Relaxed structures from a DFT study of Mo on Ru's site at the prismatic ⟨a⟩ edge dislocation in Ru (P63/mmc)

They can include metastable forms and reference structures, such as a clean host or a free molecule. Learned potentials proposed many of the starting structures, and made any amorphous part.

The defect in the dipole's cell (MoRu647), relaxed in PBEsol with the first 424 atoms held:
648
Lattice="36.5623 0 0 1.2785 27.9945 0 0 0 8.4954" pbc="T T T"
Ru 16.396 1.511 0.001
Ru 13.59 1.647 0.001
Ru 35.95 1.571 0.001
Ru 2.203 1.706 0.001
Ru 5.069 1.844 0.001
Ru 10.767 1.772 0.001
Ru 7.897 1.909 0.001
Ru 17.89 3.741 0.001
Ru 34.426 3.784 0.001
Ru 0.657 3.914 0.001
Ru 15.121 3.865 0.001
Ru 12.313 3.998 0.001
Ru 3.474 4.056 0.001
Ru 9.509 4.143 0.001
Ru 6.395 4.243 0.001
Ru 22.066 5.915 0.001
Ru 30.207 5.932 0.001
Ru 19.352 6 0.001
Ru 32.933 6.026 0.001
Ru 16.627 6.112 0.001
Ru 35.669 6.143 0.001
Ru 13.882 6.231 0.001
Ru 1.887 6.271 0.001
Ru 4.671 6.44 0
Ru 8.126 6.424 0.002
Ru 11.076 6.373 0.001
Ru 23.445 8.224 0.001
Ru 26.122 8.202 0.002
Ru 28.802 8.229 0.001
Ru 20.774 8.295 0.001
Ru 31.477 8.304 0.001
Ru 18.115 8.397 0.001
Ru 34.137 8.417 0.001
Ru 15.479 8.521 0.001
Ru 36.764 8.554 0.001
Ru 2.775 8.739 0.001
Ru 12.884 8.674 0.001
Ru 5.314 8.927 0
Ru 10.343 8.872 0.001
Ru 7.816 8.973 0
Ru 24.787 10.545 0.002
Ru 27.44 10.544 0.001
Ru 22.142 10.601 0.001
Ru 30.089 10.6 0.002
Ru 19.509 10.702 0.001
Ru 32.725 10.705 0.001
Ru 16.89 10.828 0.001
Ru 35.343 10.842 0.001
Ru 1.378 11.002 0.001
Ru 14.286 10.968 0.001
Ru 11.699 11.111 0
Ru 3.963 11.15 0
Ru 9.12 11.232 0
Ru 6.54 11.268 0
Ru 23.478 12.915 0.002
Ru 26.106 12.871 0.002
Ru 28.738 12.902 0.002
Ru 20.863 13.015 0.002
Ru 31.356 13.002 0.001
Ru 18.256 13.143 0.001
Ru 33.964 13.14 0.001
Ru 15.657 13.281 0.001
Ru 36.562 13.297 0.001
Ru 2.6 13.446 0.001
Ru 13.059 13.422 0.001
Ru 10.453 13.534 0
Ru 5.211 13.555 0
Ru 7.834 13.588 0
Ru 19.609 15.453 0.001
Ru 17.01 15.596 0.001
Ru 35.2 15.591 0.001
Ru 1.245 15.732 0.001
Ru 14.404 15.726 0.001
Ru 3.868 15.844 0.001
Ru 11.784 15.834 0.001
Ru 6.508 15.903 0
Ru 9.151 15.898 0
Ru 18.384 17.911 0.001
Ru 15.769 18.034 0.001
Ru 2.503 18.141 0.001
Ru 13.133 18.141 0.001
Ru 5.159 18.216 0.001
Ru 7.822 18.243 0
Ru 10.483 18.217 0.001
Ru 17.189 20.329 0.001
Ru 1.092 20.422 0.001
Ru 14.523 20.439 0.001
Ru 3.776 20.514 0.001
Ru 11.845 20.524 0.001
Ru 6.469 20.566 0.001
Ru 9.158 20.57 0.001
Ru 15.982 22.708 0.001
Ru 2.343 22.786 0.001
Ru 13.249 22.813 0.001
Ru 5.077 22.868 0.001
Ru 7.804 22.904 0.001
Ru 10.526 22.884 0.001
Ru 3.651 25.136 0.001
Ru 14.694 25.067 0.001
Ru 6.417 25.216 0.001
Ru 9.171 25.229 0.001
Ru 11.925 25.176 0.001
Ru 16.175 27.292 0.001
Ru 2.173 27.36 0.001
Ru 13.38 27.418 0.001
Ru 4.981 27.483 0.001
Ru 10.567 27.534 0.001
Ru 7.786 27.562 0.001
Ru 14.957 0.839 2.125
Ru 0.827 0.902 2.125
Ru 3.659 1.037 2.125
Ru 12.157 0.965 2.125
Ru 6.496 1.134 2.125
Ru 9.307 1.102 2.125
Ru 16.472 3.05 2.125
Ru 35.86 3.106 2.125
Ru 2.108 3.243 2.125
Ru 13.678 3.187 2.125
Ru 10.872 3.315 2.124
Ru 4.968 3.399 2.125
Ru 7.934 3.515 2.124
Ru 20.689 5.183 2.125
Ru 31.595 5.213 2.125
Ru 17.957 5.288 2.125
Ru 34.339 5.323 2.125
Ru 0.541 5.446 2.125
Ru 15.217 5.404 2.125
Ru 12.43 5.527 2.125
Ru 3.346 5.568 2.125
Ru 6.318 5.638 2.125
Ru 9.603 5.611 2.124
Ru 24.779 7.427 2.125
Ru 27.469 7.432 2.125
Ru 22.092 7.472 2.125
Ru 30.161 7.484 2.125
Ru 19.414 7.556 2.125
Ru 32.845 7.577 2.125
Ru 16.748 7.666 2.125
Ru 35.508 7.695 2.125
Ru 1.57 7.84 2.125
Ru 14.112 7.795 2.125
Ru 4.108 8.04 2.125
Ru 6.596 8.019 2.122
Ru 11.534 7.96 2.124
Ru 9.025 8.075 2.125
Ru 23.453 9.779 2.125
Ru 26.115 9.755 2.125
Ru 28.778 9.782 2.125
Ru 20.803 9.855 2.125
Ru 31.433 9.858 2.125
Ru 18.169 9.961 2.125
Ru 34.069 9.974 2.125
Ru 15.552 10.085 2.125
Ru 36.681 10.11 2.125
Ru 12.957 10.219 2.124
Ru 2.706 10.267 2.124
Ru 5.28 10.43 2.124
Ru 10.38 10.374 2.124
Ru 7.823 10.495 2.124
Ru 24.786 12.099 2.125
Ru 27.429 12.095 2.126
Ru 22.152 12.162 2.125
Ru 30.068 12.155 2.125
Ru 19.533 12.269 2.125
Ru 32.691 12.267 2.125
Ru 16.926 12.399 2.125
Ru 35.298 12.409 2.125
Ru 14.328 12.541 2.125
Ru 1.331 12.571 2.125
Ru 3.927 12.704 2.124
Ru 11.735 12.678 2.124
Ru 6.529 12.803 2.124
Ru 9.135 12.777 2.124
Ru 20.877 14.573 2.125
Ru 18.28 14.714 2.125
Ru 33.936 14.703 2.125
Ru 15.679 14.852 2.125
Ru 36.534 14.86 2.125
Ru 2.579 14.997 2.124
Ru 13.073 14.981 2.124
Ru 5.198 15.096 2.124
Ru 7.83 15.126 2.124
Ru 10.457 15.081 2.124
Ru 17.046 17.167 2.125
Ru 1.212 17.295 2.125
Ru 14.427 17.294 2.125
Ru 3.847 17.399 2.124
Ru 11.796 17.395 2.124
Ru 6.497 17.454 2.124
Ru 9.149 17.451 2.124
Ru 15.822 19.598 2.125
Ru 2.46 19.695 2.125
Ru 13.163 19.7 2.124
Ru 5.136 19.769 2.124
Ru 7.815 19.795 2.124
Ru 10.493 19.772 2.124
Ru 14.585 21.995 2.125
Ru 3.73 22.066 2.125
Ru 6.45 22.121 2.124
Ru 9.16 22.127 2.124
Ru 11.872 22.081 2.124
Ru 2.289 24.333 2.125
Ru 16.049 24.255 2.125
Ru 5.052 24.422 2.124
Ru 10.537 24.442 2.125
Ru 13.284 24.367 2.125
Ru 7.796 24.463 2.124
Ru 14.748 26.611 2.125
Ru 3.606 26.682 2.125
Ru 11.949 26.733 2.125
Ru 6.4 26.777 2.125
Ru 9.174 26.795 2.124
Ru 16.396 1.511 4.249
Ru 13.59 1.647 4.249
Ru 35.95 1.571 4.249
Ru 2.203 1.706 4.249
Ru 5.069 1.844 4.248
Ru 10.767 1.772 4.249
Ru 7.897 1.909 4.248
Ru 17.89 3.741 4.249
Ru 34.426 3.784 4.249
Ru 0.657 3.914 4.249
Ru 15.121 3.864 4.249
Ru 12.313 3.998 4.249
Ru 3.474 4.056 4.248
Ru 9.509 4.143 4.249
Ru 6.395 4.243 4.249
Ru 22.066 5.915 4.249
Ru 30.207 5.932 4.249
Ru 19.352 6 4.249
Ru 32.933 6.026 4.249
Ru 16.627 6.112 4.249
Ru 35.669 6.143 4.249
Ru 13.882 6.231 4.248
Ru 1.887 6.271 4.248
Ru 4.671 6.439 4.248
Ru 8.126 6.424 4.25
Ru 11.076 6.373 4.249
Ru 23.445 8.224 4.249
Ru 26.122 8.202 4.249
Ru 28.802 8.229 4.249
Ru 20.774 8.295 4.249
Ru 31.477 8.304 4.249
Ru 18.115 8.397 4.249
Ru 34.137 8.417 4.249
Ru 15.479 8.521 4.249
Ru 36.764 8.554 4.249
Ru 2.775 8.739 4.248
Ru 12.884 8.674 4.248
Ru 5.314 8.927 4.248
Ru 10.343 8.872 4.249
Ru 7.816 8.973 4.247
Ru 24.787 10.545 4.249
Ru 27.44 10.544 4.249
Ru 22.142 10.601 4.249
Ru 30.089 10.6 4.249
Ru 19.509 10.702 4.249
Ru 32.725 10.705 4.249
Ru 16.89 10.828 4.249
Ru 35.343 10.842 4.249
Ru 1.378 11.002 4.248
Ru 14.286 10.968 4.249
Ru 11.699 11.111 4.248
Ru 3.963 11.15 4.248
Ru 9.12 11.232 4.248
Ru 6.54 11.268 4.248
Ru 23.478 12.915 4.249
Ru 26.106 12.871 4.249
Ru 28.738 12.902 4.249
Ru 20.863 13.015 4.249
Ru 31.356 13.002 4.249
Ru 18.256 13.143 4.249
Ru 33.964 13.14 4.249
Ru 15.657 13.281 4.249
Ru 36.562 13.297 4.249
Ru 2.6 13.446 4.248
Ru 13.059 13.422 4.248
Ru 10.453 13.534 4.248
Ru 5.211 13.555 4.248
Ru 7.834 13.588 4.248
Ru 19.609 15.453 4.249
Ru 17.01 15.596 4.249
Ru 35.2 15.591 4.249
Ru 1.245 15.732 4.248
Ru 14.404 15.726 4.248
Ru 3.868 15.844 4.248
Ru 11.784 15.834 4.248
Ru 6.508 15.903 4.248
Ru 9.151 15.898 4.248
Ru 18.384 17.911 4.249
Ru 15.769 18.034 4.249
Ru 2.503 18.141 4.248
Ru 13.133 18.141 4.248
Ru 5.159 18.216 4.248
Ru 7.822 18.243 4.248
Ru 10.483 18.217 4.248
Ru 17.189 20.329 4.249
Ru 1.092 20.422 4.249
Ru 14.523 20.439 4.248
Ru 3.776 20.514 4.248
Ru 11.845 20.524 4.248
Ru 6.469 20.566 4.248
Ru 9.158 20.57 4.248
Ru 15.982 22.708 4.249
Ru 2.343 22.786 4.249
Ru 13.249 22.813 4.248
Ru 5.077 22.868 4.248
Ru 7.804 22.904 4.248
Ru 10.526 22.884 4.248
Ru 3.651 25.136 4.249
Ru 14.694 25.067 4.249
Ru 6.417 25.216 4.248
Ru 9.171 25.229 4.248
Ru 11.925 25.176 4.248
Ru 16.175 27.292 4.249
Ru 2.173 27.36 4.249
Ru 13.38 27.418 4.249
Ru 4.981 27.483 4.249
Ru 10.567 27.534 4.248
Ru 7.786 27.562 4.248
Ru 14.957 0.839 6.372
Ru 0.827 0.902 6.372
Ru 3.659 1.037 6.372
Ru 12.157 0.965 6.373
Ru 6.496 1.134 6.372
Ru 9.307 1.102 6.372
Ru 16.472 3.05 6.373
Ru 35.86 3.106 6.372
Ru 2.108 3.243 6.372
Ru 13.678 3.187 6.373
Ru 10.872 3.315 6.372
Ru 4.968 3.399 6.372
Ru 7.934 3.515 6.372
Ru 20.689 5.183 6.373
Ru 31.595 5.213 6.373
Ru 17.957 5.288 6.373
Ru 34.339 5.323 6.372
Ru 0.541 5.446 6.372
Ru 15.217 5.404 6.373
Ru 12.43 5.527 6.373
Ru 3.346 5.568 6.373
Ru 6.318 5.638 6.373
Ru 9.602 5.611 6.372
Ru 24.779 7.427 6.373
Ru 27.469 7.432 6.373
Ru 22.092 7.472 6.373
Ru 30.161 7.484 6.373
Ru 19.414 7.556 6.373
Ru 32.845 7.577 6.372
Ru 16.748 7.666 6.373
Ru 35.508 7.695 6.373
Ru 1.57 7.84 6.373
Ru 14.112 7.795 6.372
Ru 4.108 8.04 6.372
Ru 6.596 8.019 6.37
Ru 11.534 7.96 6.372
Ru 9.025 8.075 6.372
Ru 23.453 9.779 6.373
Ru 26.115 9.755 6.373
Ru 28.778 9.782 6.373
Ru 20.803 9.855 6.373
Ru 31.433 9.858 6.373
Ru 18.169 9.961 6.373
Ru 34.069 9.974 6.373
Ru 15.552 10.085 6.372
Ru 36.681 10.11 6.372
Ru 12.957 10.219 6.372
Ru 2.706 10.267 6.372
Ru 5.28 10.43 6.371
Ru 10.38 10.374 6.372
Ru 7.823 10.495 6.371
Ru 24.786 12.099 6.373
Ru 27.429 12.095 6.373
Ru 22.152 12.162 6.373
Ru 30.068 12.155 6.373
Ru 19.533 12.269 6.373
Ru 32.691 12.267 6.373
Ru 16.926 12.399 6.372
Ru 35.298 12.409 6.372
Ru 14.328 12.541 6.372
Ru 1.331 12.571 6.372
Ru 3.927 12.704 6.372
Ru 11.735 12.678 6.372
Ru 6.529 12.803 6.371
Ru 9.135 12.777 6.371
Ru 20.877 14.573 6.373
Ru 18.28 14.714 6.372
Ru 33.936 14.703 6.373
Ru 15.679 14.852 6.372
Ru 36.534 14.86 6.372
Ru 2.579 14.997 6.372
Ru 13.073 14.981 6.372
Ru 5.198 15.096 6.371
Ru 7.83 15.126 6.372
Ru 10.457 15.081 6.371
Ru 17.046 17.167 6.372
Ru 1.212 17.295 6.372
Ru 14.427 17.294 6.372
Ru 3.847 17.399 6.372
Ru 11.796 17.395 6.372
Ru 6.497 17.454 6.372
Ru 9.149 17.451 6.372
Ru 15.822 19.598 6.372
Ru 2.46 19.695 6.372
Ru 13.163 19.7 6.372
Ru 5.136 19.769 6.372
Ru 7.815 19.795 6.372
Ru 10.493 19.772 6.372
Ru 14.585 21.995 6.372
Ru 3.73 22.066 6.372
Ru 6.45 22.121 6.372
Ru 9.16 22.127 6.372
Ru 11.872 22.081 6.372
Ru 2.289 24.333 6.372
Ru 16.049 24.255 6.372
Ru 5.052 24.422 6.372
Ru 10.537 24.442 6.372
Ru 13.284 24.367 6.372
Ru 7.796 24.463 6.372
Ru 14.748 26.611 6.372
Ru 3.606 26.682 6.372
Ru 11.949 26.733 6.372
Ru 6.4 26.777 6.372
Ru 9.174 26.795 6.372
Ru 24.765 1.199 0.002
Ru 27.539 1.218 0.001
Ru 21.989 1.26 0
Ru 30.336 1.318 0.001
Ru 19.19 1.385 0.001
Ru 33.141 1.442 0.001
Ru 26.142 3.532 0.001
Ru 20.656 3.628 0.002
Ru 23.402 3.552 0.001
Ru 28.887 3.575 0.001
Ru 31.65 3.666 0.002
Ru 24.777 5.869 0.001
Ru 27.488 5.876 0.001
Ru 24.8 15.217 0.001
Ru 27.408 15.194 0.002
Ru 22.2 15.317 0.001
Ru 30.01 15.296 0.001
Ru 32.605 15.43 0.001
Ru 26.11 17.493 0.001
Ru 23.554 17.621 0.002
Ru 28.655 17.573 0.001
Ru 31.23 17.734 0.001
Ru 20.978 17.775 0.001
Ru 33.817 17.889 0.001
Ru 36.43 18.024 0.001
Ru 22.399 20.036 0.003
Ru 27.327 19.963 0.026
Ru 29.825 19.964 -0.001
Ru 19.823 20.2 0.001
Ru 32.368 20.161 0.002
Ru 34.993 20.303 0.001
Ru 24.311 22.377 0.002
Ru 30.614 22.434 0.003
Ru 21.499 22.469 0.003
Ru 18.717 22.591 0.001
Ru 33.41 22.554 0.002
Ru 36.166 22.677 0.001
Ru 23.059 24.682 0.004
Ru 20.255 24.81 0
Ru 31.843 24.76 0.001
Ru 17.466 24.946 0.001
Ru 34.649 24.896 0.001
Ru 37.433 25.022 0.001
Ru 24.637 26.885 0.001
Ru 27.445 26.854 0.005
Ru 21.78 27.03 0.002
Ru 30.286 26.963 0.001
Ru 33.116 27.1 0.002
Ru 18.98 27.158 0.001
Ru 35.927 27.231 0.001
Ru 26.151 0.43 2.125
Ru 23.37 0.461 2.125
Ru 28.962 0.517 2.125
Ru 20.558 0.578 2.125
Ru 31.77 0.642 2.125
Ru 17.763 0.705 2.125
Ru 34.581 0.772 2.125
Ru 22.017 2.816 2.125
Ru 24.768 2.767 2.125
Ru 27.523 2.781 2.125
Ru 19.246 2.928 2.125
Ru 30.286 2.861 2.125
Ru 33.071 2.978 2.125
Ru 23.413 5.111 2.125
Ru 26.134 5.092 2.125
Ru 28.861 5.129 2.125
Ru 26.102 14.409 2.126
Ru 28.726 14.443 2.126
Ru 23.482 14.459 2.125
Ru 31.336 14.553 2.125
Ru 27.396 16.728 2.126
Ru 24.813 16.759 2.125
Ru 22.236 16.883 2.125
Ru 29.972 16.851 2.126
Ru 19.649 17.026 2.125
Ru 32.558 16.998 2.125
Ru 35.156 17.157 2.125
Ru 26.112 19.008 2.126
Ru 23.59 19.124 2.125
Ru 28.621 19.072 2.126
Ru 21.05 19.32 2.125
Ru 31.16 19.263 2.125
Ru 33.737 19.444 2.125
Ru 18.457 19.473 2.125
Ru 36.363 19.582 2.125
Ru 25.77 21.549 2.124
Ru 29.332 21.549 2.126
Ru 22.845 21.623 2.125
Ru 32.068 21.733 2.125
Ru 20.048 21.764 2.125
Ru 17.308 21.882 2.125
Ru 34.842 21.854 2.125
Ru 1.008 21.972 2.125
Mo 27.535 23.713 2.125
Ru 24.425 23.847 2.124
Ru 30.485 23.943 2.125
Ru 21.615 24 2.124
Ru 18.816 24.131 2.125
Ru 33.297 24.089 2.125
Ru 36.077 24.216 2.125
Ru 26.047 26.075 2.125
Ru 23.175 26.222 2.125
Ru 28.874 26.158 2.125
Ru 20.345 26.349 2.125
Ru 31.74 26.295 2.125
Ru 34.559 26.432 2.125
Ru 17.543 26.485 2.125
Ru 37.364 26.56 2.125
Ru 24.766 1.199 4.248
Ru 27.539 1.218 4.248
Ru 21.989 1.26 4.25
Ru 30.336 1.318 4.249
Ru 19.19 1.385 4.249
Ru 33.141 1.442 4.249
Ru 26.142 3.532 4.249
Ru 20.656 3.628 4.249
Ru 23.402 3.552 4.249
Ru 28.887 3.575 4.25
Ru 31.65 3.666 4.249
Ru 24.777 5.869 4.249
Ru 27.488 5.876 4.249
Ru 24.8 15.217 4.25
Ru 27.408 15.194 4.25
Ru 22.2 15.317 4.249
Ru 30.01 15.296 4.25
Ru 32.605 15.43 4.249
Ru 23.554 17.621 4.249
Ru 31.23 17.734 4.25
Ru 20.978 17.775 4.249
Ru 33.817 17.889 4.249
Ru 36.43 18.024 4.249
Ru 22.399 20.036 4.248
Ru 27.327 19.963 4.228
Ru 19.823 20.2 4.249
Ru 32.368 20.161 4.248
Ru 34.993 20.303 4.249
Ru 24.311 22.377 4.249
Ru 30.614 22.434 4.247
Ru 21.499 22.469 4.247
Ru 18.717 22.591 4.249
Ru 33.41 22.554 4.248
Ru 36.166 22.677 4.249
Ru 23.059 24.682 4.247
Ru 20.255 24.81 4.249
Ru 31.843 24.76 4.249
Ru 17.466 24.946 4.248
Ru 34.65 24.896 4.249
Ru 37.433 25.022 4.249
Ru 24.637 26.885 4.25
Ru 27.445 26.853 4.245
Ru 21.78 27.03 4.248
Ru 30.286 26.962 4.249
Ru 33.117 27.1 4.248
Ru 18.98 27.158 4.249
Ru 35.927 27.231 4.249
Ru 26.11 17.493 4.251
Ru 28.655 17.573 4.251
Ru 24.907 19.917 4.255
Ru 29.825 19.964 4.251
Ru 27.68 22.319 4.262
Ru 25.999 24.46 4.27
Ru 28.99 24.603 4.253
Ru 26.151 0.43 6.373
Ru 23.373 0.458 6.373
Ru 28.96 0.516 6.373
Ru 20.559 0.577 6.373
Ru 31.768 0.641 6.373
Ru 17.763 0.705 6.372
Ru 34.581 0.772 6.373
Ru 22.016 2.818 6.373
Ru 24.769 2.766 6.373
Ru 27.522 2.78 6.373
Ru 19.246 2.929 6.373
Ru 30.288 2.863 6.373
Ru 33.071 2.979 6.373
Ru 23.413 5.112 6.373
Ru 26.134 5.092 6.373
Ru 28.861 5.13 6.373
Ru 26.103 14.409 6.373
Ru 28.726 14.444 6.373
Ru 23.483 14.46 6.373
Ru 31.336 14.554 6.373
Ru 27.395 16.729 6.373
Ru 24.813 16.764 6.373
Ru 22.236 16.884 6.373
Ru 29.971 16.854 6.373
Ru 19.649 17.026 6.373
Ru 32.558 16.997 6.373
Ru 35.156 17.157 6.373
Ru 26.122 19.024 6.374
Ru 23.59 19.124 6.373
Ru 28.616 19.086 6.373
Ru 21.052 19.322 6.373
Ru 31.159 19.266 6.373
Ru 33.735 19.446 6.373
Ru 18.457 19.473 6.373
Ru 36.362 19.581 6.373
Ru 22.843 21.619 6.372
Ru 25.775 21.573 6.371
Ru 29.336 21.555 6.373
Ru 32.069 21.733 6.373
Ru 20.049 21.765 6.373
Ru 17.308 21.882 6.373
Ru 34.841 21.855 6.373
Ru 1.008 21.972 6.373
Ru 27.569 23.74 6.372
Ru 24.4 23.846 6.372
Ru 30.484 23.946 6.373
Ru 21.621 23.999 6.372
Ru 18.813 24.131 6.372
Ru 33.294 24.088 6.373
Ru 36.078 24.216 6.373
Ru 26.056 26.082 6.373
Ru 23.169 26.222 6.372
Ru 28.866 26.16 6.373
Ru 20.348 26.349 6.372
Ru 31.745 26.296 6.373
Ru 34.556 26.431 6.373
Ru 17.542 26.485 6.372
Ru 37.365 26.559 6.373
Ru 24.907 19.918 8.491
Ru 27.679 22.319 8.483
Ru 25.999 24.46 8.477
Ru 28.99 24.603 8.492
